Relaxed structures: Fm-3m HfB12(110) on Fm-3m Al(111)

3 cells of HfB12(110) on 17 of Al(111), with [001] along [2-31]; the film is strained by +2.4% and −1.1% in the plane and −0.1% along its normal. The learned potential PET-MAD placed the film on the substrate, for up to three pairs of terminations. DFT then relaxed up to 6 Å on each side of the interface, with the rest of the substrate held and the rest of the film rigid, and the same atoms of each slab alone.

The interface (102 Al, 144 B and 12 Hf atoms), relaxed in r2SCAN+rVV10:
258
Lattice="-1.4063 7.3076 0 -15.4698 -2.4359 0 0 0 35.84" pbc="T T F"
Al -14.065 -1.633 6.525
Al -11.252 -1.633 6.525
Al -15.472 0.803 6.525
Al -12.659 0.803 6.525
Al -9.846 0.803 6.525
Al -7.034 0.803 6.525
Al -4.221 0.803 6.525
Al -1.408 0.803 6.525
Al -14.065 3.239 6.525
Al -11.252 3.239 6.525
Al -8.44 3.239 6.525
Al -5.627 3.239 6.525
Al -2.814 3.239 6.525
Al -9.846 5.675 6.525
Al -7.034 5.675 6.525
Al -4.221 5.675 6.525
Al -1.408 5.675 6.525
Al -15.468 -0.816 8.844
Al -12.655 -0.816 8.844
Al -9.843 -0.816 8.844
Al -7.03 -0.816 8.844
Al -14.062 1.62 8.844
Al -11.249 1.62 8.844
Al -8.437 1.62 8.844
Al -5.624 1.62 8.844
Al -2.811 1.62 8.844
Al -15.468 4.056 8.844
Al -12.655 4.056 8.844
Al -9.843 4.056 8.844
Al -7.03 4.056 8.844
Al -4.217 4.056 8.844
Al -1.405 4.056 8.844
Al -5.624 6.492 8.844
Al -2.811 6.492 8.844
Al -14.063 0 11.14
Al -11.251 0 11.14
Al -8.438 0 11.14
Al -5.625 0 11.14
Al -2.813 0 11.14
Al 0 0 11.14
Al -15.47 2.436 11.14
Al -12.657 2.436 11.14
Al -9.844 2.436 11.14
Al -7.032 2.436 11.14
Al -4.219 2.436 11.14
Al -1.406 2.436 11.14
Al -14.063 4.872 11.14
Al -11.251 4.872 11.14
Al -8.438 4.872 11.14
Al -5.625 4.872 11.14
Al -2.813 4.872 11.14
Al -14.063 -1.624 13.437
Al -11.251 -1.624 13.437
Al -15.47 0.812 13.437
Al -12.657 0.812 13.437
Al -9.844 0.812 13.437
Al -7.032 0.812 13.437
Al -4.219 0.812 13.437
Al -1.406 0.812 13.437
Al -14.063 3.248 13.437
Al -11.251 3.248 13.437
Al -8.438 3.248 13.437
Al -5.625 3.248 13.437
Al -2.813 3.248 13.437
Al -9.844 5.684 13.437
Al -7.032 5.684 13.437
Al -4.219 5.684 13.437
Al -1.406 5.684 13.437
Al -9.902 4.006 15.647
Al -9.827 -0.871 15.694
Al -7.036 -0.858 15.714
Al -12.655 -0.792 15.655
Al -11.227 1.599 15.704
Al -5.596 1.67 15.707
Al -15.494 4.027 15.712
Al -12.638 4.025 15.703
Al -5.632 6.445 15.74
Al -15.447 -0.829 15.815
Al -14.039 1.647 15.764
Al -2.778 1.61 15.84
Al -6.991 4.023 15.799
Al -1.321 4.031 15.755
Al -4.194 4.078 15.811
Al -2.813 6.5 15.793
Al -8.448 1.61 15.94
Al -5.679 0.133 17.839
Al -14.107 4.945 17.778
Al -11.212 -0.025 17.862
Al -8.735 4.267 17.903
Al -8.38 -0.346 17.973
Al -13.96 0.081 17.98
Al -12.616 2.557 18.017
Al -2.651 4.732 17.957
Al -3.004 -0.287 18.093
Al -11.446 4.839 18.134
Al -15.368 2.435 18.196
Al -4.058 2.421 18.216
Al -1.218 2.398 18.179
Al -6.719 2.464 18.256
Al -16.8 4.775 18.26
Al -6.284 5.044 18.342
Al -9.711 1.934 18.533
B -6.927 0.55 19.489
B -1.651 0.647 19.462
B -9.859 5.162 19.479
B -11.539 1.511 19.564
B -5.297 3.677 19.628
B -15.017 4.202 19.587
B -2.893 6.107 19.584
B -12.292 -0.097 19.701
B -15.235 0.841 19.693
B -13.285 4.338 19.665
B -3.294 1.062 19.817
B -8.201 5.092 19.783
B -4.616 5.404 19.762
B -8.563 0.491 19.904
B -14.006 -0.397 20.051
B -5.915 -0.711 20.194
B -11.193 -1.406 20.303
B -9.498 -1.099 20.305
B -4.213 -0.522 20.293
B -14.601 -2.088 20.545
B -0.777 -0.024 20.767
Hf -13.463 1.998 20.814
Hf -8.233 2.774 20.834
Hf -3.32 3.401 20.817
B -2.014 1.24 21.126
B -7.158 0.466 21.205
B -10.972 2.162 21.2
B -9.599 4.973 21.22
B -15.855 1.336 21.266
B -5.695 3.134 21.298
B -2.781 5.801 21.35
B -12.358 -0.386 21.389
B -14.808 4.145 21.372
B -13.029 4.475 21.389
B -7.858 5.307 21.426
B -8.856 0.04 21.503
B -3.656 0.699 21.457
B -4.58 5.833 21.493
B -14.018 -0.897 21.669
B -6.467 1.725 22.15
B -1.361 2.58 22.092
B -10.213 3.584 22.075
B -1.677 4.733 22.128
B -2.201 -0.17 22.21
B -15.422 2.8 22.21
B -11.962 3.392 22.214
B -12.708 -1.826 22.321
B -7.592 -0.96 22.261
B -11.651 0.87 22.254
B -9.897 1.123 22.268
B -4.708 1.845 22.264
B -6.829 4.185 22.262
B -5.117 4.48 22.333
B -15.096 0.147 22.433
B -14.349 1.681 23.119
B -12.672 1.979 23.139
B -9.171 2.529 23.118
B -4.035 3.297 23.146
B -7.503 2.773 23.154
B -2.361 3.523 23.186
Hf -10.149 -1.46 23.294
Hf -5.017 -0.675 23.328
Hf -15.181 -2.325 23.359
B -7.568 -0.993 23.949
B -2.355 -0.179 23.93
B -1.17 2.424 23.943
B -12.719 -1.823 23.986
B -11.557 0.865 24.023
B -9.792 1.136 24.031
B -6.398 1.665 24.001
B -4.644 1.91 24.033
B -15.4 2.799 23.997
B -11.997 3.342 24.012
B -10.253 3.631 23.958
B -6.831 4.141 24.036
B -1.681 4.933 23.985
B -14.929 0.33 24.105
B -5.073 4.409 24.065
B -13.861 -0.734 24.817
B -8.704 0.078 24.817
B -3.547 0.89 24.817
B -14.782 4.098 24.84
B -13.036 4.382 24.826
B -9.625 4.91 24.84
B -7.879 5.194 24.826
B -4.469 5.722 24.84
B -2.723 6.006 24.826
B -12.138 -0.419 24.927
B -6.982 0.393 24.927
B -1.825 1.205 24.927
B -16.033 1.417 24.887
B -10.876 2.229 24.887
B -5.72 3.041 24.887
Hf -13.527 1.885 25.596
Hf -8.37 2.697 25.596
Hf -3.213 3.509 25.596
B -14.474 -2.106 25.715
B -10.998 -1.547 25.716
B -9.318 -1.294 25.715
B -5.841 -0.735 25.716
B -4.161 -0.482 25.715
B -0.685 0.077 25.716
B -16.052 1.367 26.538
B -10.895 2.179 26.538
B -5.739 2.991 26.538
B -13.787 -0.664 26.585
B -8.631 0.148 26.585
B -3.474 0.96 26.585
B -14.819 4.075 26.614
B -13.061 4.325 26.61
B -9.662 4.887 26.614
B -7.904 5.137 26.61
B -4.506 5.699 26.614
B -2.748 5.949 26.61
B -12.022 -0.466 26.766
B -6.866 0.346 26.766
B -1.709 1.158 26.766
B -14.822 0.426 27.419
B -9.666 1.238 27.419
B -4.509 2.05 27.419
B -12.039 3.195 27.423
B -6.883 4.007 27.423
B -1.726 4.819 27.423
B -15.444 2.74 27.505
B -10.287 3.552 27.505
B -5.131 4.364 27.505
B -12.74 -1.841 27.577
B -7.583 -1.029 27.577
B -2.427 -0.217 27.577
B -11.372 0.855 27.658
B -6.215 1.667 27.658
B -1.058 2.479 27.658
Hf -15.262 -2.294 27.955
Hf -10.106 -1.482 27.955
Hf -4.949 -0.67 27.955
B -14.354 1.713 28.654
B -12.641 2.043 28.728
B -9.198 2.525 28.654
B -7.485 2.855 28.728
B -4.041 3.337 28.654
B -2.328 3.667 28.728
B -15.162 0.005 29.022
B -10.006 0.817 29.022
B -4.849 1.629 29.022
B -14.539 4.718 28.966
B -9.382 5.53 28.966
B -4.225 6.342 28.966
B -11.432 3.29 29.09
B -6.276 4.102 29.09
B -1.119 4.914 29.09
B -15.22 3.286 29.282
B -10.063 4.098 29.282
B -4.907 4.91 29.282
B -11.417 1.333 29.428
B -6.26 2.145 29.428
B -1.104 2.957 29.428

The strained slab of Fm-3m HfB12(110) alone (144 B and 12 Hf atoms), relaxed in r2SCAN+rVV10:
156
Lattice="-1.4063 7.3076 0 -15.4698 -2.4359 0 0 0 24" pbc="T T F"
B -14.253 5.169 6.901
B -1.632 0.249 7.124
B -7.042 -0.672 7.233
B -3.163 0.538 7.321
B -15.027 3.733 7.341
B -4.09 6.125 7.315
B -2.434 5.86 7.363
B -8.337 0.225 7.531
B -16.352 2.561 7.513
B -10.215 4.451 7.454
B -8.496 4.668 7.456
B -7.109 5.771 7.519
B -13.03 -0.672 7.618
B -13.151 3.991 7.631
B -11.463 3.205 7.723
B -11.354 -1.56 7.824
B -9.541 -1.288 7.798
B -5.585 6.55 7.822
B -6.996 4.102 7.929
B -14.21 -2.115 8.107
B -0.421 0.033 8.167
Hf -8.627 2.449 8.468
Hf -3.177 3.631 8.533
Hf -13.456 1.687 8.575
B -1.956 1.056 8.847
B -16.179 1.444 8.908
B -5.968 3.124 8.913
B -7.256 0.215 8.966
B -3.707 0.779 8.966
B -14.586 3.905 9.046
B -13.915 -0.741 9.131
B -8.959 -0.122 9.089
B -11.1 2.163 9.081
B -9.784 4.883 9.108
B -7.994 5.292 9.146
B -4.555 5.774 9.137
B -12.142 -0.673 9.171
B -2.723 6.061 9.178
B -13.021 4.636 9.286
B -4.773 1.933 9.73
B -1.367 2.437 9.743
B -6.531 1.576 9.793
B -15.068 0.311 9.874
B -9.934 1.04 9.948
B -15.364 2.667 9.93
B -5.121 4.374 9.917
B -13.017 -1.944 10.025
B -7.729 -1.067 10.038
B -2.536 -0.194 10.018
B -11.653 0.734 9.976
B -10.313 3.556 10.007
B -6.895 4.203 9.984
B -1.696 4.966 10.02
B -12.048 3.408 10.059
B -9.229 2.433 10.845
B -7.557 2.687 10.769
B -4.076 3.253 10.799
B -2.41 3.499 10.815
B -14.369 1.613 10.897
B -12.71 1.889 10.853
Hf -5.019 -0.745 11.025
Hf -15.488 -2.313 11.07
Hf -10.227 -1.521 11.08
B -12.884 -1.907 11.692
B -7.69 -1.076 11.697
B -2.519 -0.247 11.681
B -15.049 0.223 11.71
B -9.886 1.054 11.734
B -6.487 1.572 11.678
B -4.734 1.859 11.666
B -1.331 2.392 11.686
B -15.492 2.724 11.718
B -6.948 4.068 11.741
B -5.172 4.338 11.722
B -11.645 0.781 11.76
B -12.087 3.256 11.795
B -10.318 3.515 11.765
B -1.783 4.866 11.764
B -13.974 -0.807 12.53
B -8.818 0.005 12.53
B -3.661 0.817 12.53
B -13.15 4.309 12.54
B -7.993 5.121 12.54
B -2.837 5.933 12.54
B -12.252 -0.492 12.641
B -7.095 0.32 12.641
B -1.939 1.132 12.641
B -16.147 1.343 12.6
B -10.99 2.155 12.6
B -5.834 2.967 12.6
B -14.896 4.025 12.553
B -9.739 4.837 12.553
B -4.583 5.648 12.553
Hf -13.64 1.812 13.309
Hf -8.484 2.624 13.309
Hf -3.327 3.436 13.309
B -14.588 -2.179 13.429
B -11.112 -1.62 13.43
B -9.431 -1.367 13.429
B -5.955 -0.808 13.43
B -4.275 -0.555 13.429
B -0.798 0.004 13.43
B -13.901 -0.737 14.299
B -8.744 0.075 14.299
B -3.588 0.887 14.299
B -16.166 1.293 14.252
B -11.009 2.105 14.252
B -5.852 2.917 14.252
B -14.933 4.001 14.327
B -13.175 4.252 14.324
B -9.776 4.813 14.327
B -8.018 5.064 14.324
B -4.619 5.625 14.327
B -2.861 5.876 14.324
B -12.136 -0.539 14.479
B -6.979 0.273 14.479
B -1.823 1.085 14.479
B -14.936 0.353 15.132
B -9.78 1.165 15.132
B -4.623 1.977 15.132
B -12.153 3.122 15.137
B -6.996 3.933 15.137
B -1.84 4.745 15.137
B -15.558 2.666 15.219
B -10.401 3.478 15.219
B -5.245 4.29 15.219
B -12.854 -1.914 15.29
B -7.697 -1.102 15.29
B -2.54 -0.29 15.29
B -11.486 0.782 15.372
B -6.329 1.594 15.372
B -1.172 2.406 15.372
Hf -15.376 -2.367 15.668
Hf -10.219 -1.555 15.668
Hf -5.063 -0.743 15.668
B -14.468 1.639 16.367
B -12.755 1.97 16.442
B -9.312 2.451 16.367
B -7.599 2.782 16.442
B -4.155 3.263 16.367
B -2.442 3.594 16.442
B -15.276 -0.068 16.736
B -10.12 0.744 16.736
B -4.963 1.556 16.736
B -14.652 4.645 16.68
B -9.496 5.457 16.68
B -4.339 6.269 16.68
B -11.546 3.217 16.803
B -6.389 4.029 16.803
B -1.233 4.841 16.803
B -15.334 3.213 16.996
B -10.177 4.025 16.996
B -5.021 4.837 16.996
B -11.531 1.259 17.142
B -6.374 2.071 17.142
B -1.218 2.883 17.142
